Relaxed structures from a DFT study of gaseous HOF; name: hypofluorous acid

They can include metastable forms and fragments. An ion may have rearranged or come apart. Learned potentials proposed many of the starting structures.

The neutral form of OHF (1 F, 1 H and 1 O atoms, singlet), relaxed in ωB97X-D3(BJ):
3
pbc="F F F"
O -0.339 0.286 -0.285
H -0.386 0.348 0.683
F 0.725 -0.634 -0.398

The cation of OHF (1 F, 1 H and 1 O atoms, charge +1, doublet), relaxed in ωB97X-D3(BJ):
3
pbc="F F F"
O -0.252 0.237 -0.326
H -0.466 0.376 0.658
F 0.718 -0.612 -0.331

The anion of OHF (1 F, 1 H and 1 O atoms, charge -1, doublet), relaxed in ωB97X-D3(BJ):
3
pbc="F F F"
O -0.85 0.8 0.051
H -0.05 0.044 0.003
F 0.9 -0.844 -0.055
